Relaxed crystal structures

YZrS2 (R-3m), relaxed in r2SCAN:
{"group": "R-3m", "cell": {"a": 3.806, "c": 18.512}, "sites": [["Y", "3a", 0, 0, 0], ["Zr", "3b", 0, 0, 0.5], ["S", "6c", 0, 0, 0.2463]]}

Sn2AsS (R-3m), relaxed in r2SCAN:
{"group": "R-3m", "cell": {"a": 4.071, "c": 20.001}, "sites": [["As", "3a", 0, 0, 0], ["S", "3b", 0, 0, 0.5], ["Sn", "6c", 0, 0, 0.2518]]}

Nb2AsS2 (R3m), relaxed in r2SCAN:
{"group": "R3m", "cell": {"a": 3.374, "c": 29.166}, "sites": [["As", "3a", 0, 0, 0], ["S", "3a", 0, 0, 0.1129], ["S", "3a", 0, 0, 0.8871], ["Nb", "3a", 0, 0, 0.3943], ["Nb", "3a", 0, 0, 0.2724]]}

Y4CuS3 (I4/mmm), relaxed in r2SCAN:
{"group": "I4/mmm", "cell": {"a": 5.583, "c": 11.125}, "sites": [["Y", "4c", 0, 0.5, 0], ["Y", "4e", 0, 0, 0.2519], ["Cu", "2a", 0, 0, 0], ["S", "2b", 0, 0, 0.5], ["S", "4d", 0, 0.5, 0.25]]}

La2S (R-3m), relaxed in r2SCAN:
{"group": "R-3m", "cell": {"a": 4.101, "c": 20.325}, "sites": [["S", "3a", 0, 0, 0], ["La", "6c", 0, 0, 0.2508]]}

Y3S2 (P-3m1), relaxed in r2SCAN:
{"group": "P-3m1", "cell": {"a": 3.824, "c": 9.522}, "sites": [["Y", "1a", 0, 0, 0], ["S", "2d", "1/3", "2/3", 0.1711], ["Y", "2d", "1/3", "2/3", 0.652]]}
